Tetragonal CaZnGeS4 from first principles

This crystal was derived from CdZnGeS4 (I-4; itself a constructed crystal) by replacing Cd by Ca.

How was it computed?
The geometry is from r2SCAN (our DFT code, 500 eV cutoff) under symmetry constraints. Values from the hybrid HSE06 (VASP) and PBEsol (our DFT code) follow a separate relaxation.

Computing times, on virtual CPUs of a shared AMD EPYC server
Method | k-points | One run
r2SCAN (our DFT code) | 7×7×7 | 74 s on 1 CPU
PBEsol (our DFT code) | 7×7×7 | 47 s on 1 CPU
mBEEF (VASP) | 7×7×7 | not given
DD-RSH-CAM (our DFT code) | 4×4×4 | 1.7 min on 1 CPU
HSE06 (VASP) | 3×3×3 | not given
One run is the wall time to compute the 7-atom cell from scratch, at fixed geometry with those k-points, plus any analysis of its bands, orbitals and charges, which differs between methods. One run of DD-RSH-CAM (our DFT code) leaves out the run for its permittivity. Semilocal runs correct the energies, forces and stresses of HSE06 (VASP) for a coarse k-mesh, and a single run's time leaves them out.

The cell's proportions changed by 59% as it relaxed. The formation energy's elemental references include the S8 molecule. The HSE06 k-mesh is coarse, which can put its gap about 0.05 eV off.

Where are the atoms?
The crystal is tetragonal (I-4). Its primitive cell in POSCAR format:
CaZnGeS4
1.0
-3.1767 3.1767 3.875
3.1767 -3.1767 3.875
3.1767 3.1767 -3.875
S Zn Ge Ca
4 1 1 1
Direct
0.4527 0.8591 0.9891
0.1409 0.1301 0.5936
0.8699 0.4635 0.0109
0.5365 0.5473 0.4064
0.25 0.75 0.5
0.5 0.5 0
0 0 0

Ca has 8 S at 2.95 to 3.20 Å; Zn has 4 S at 2.34 Å; Ge has 4 S at 2.21 Å.

What does the calculation predict?
Property | r2SCAN | HSE06 | PBEsol
Band gap (eV) | 2.34 | 3.10 | 1.69
Formation energy (eV/atom) | −1.137 | −1.049 | −0.987
Volume per atom (Å³) | 22.35 | 22.47 | 21.56
Mean static permittivity | 11.3 | n/a | 12.0
Bulk modulus (GPa) | n/a | n/a | 39
Harmonic-mean electron mass (m_e) | 0.522 | 0.481 | 0.494

In r2SCAN the gap is direct; the valence edge is mainly S p; the conduction edge is mainly S p and Ge s.

What is known of its stability?
At 0 K, r2SCAN finds no imaginary vibration at the zone centre.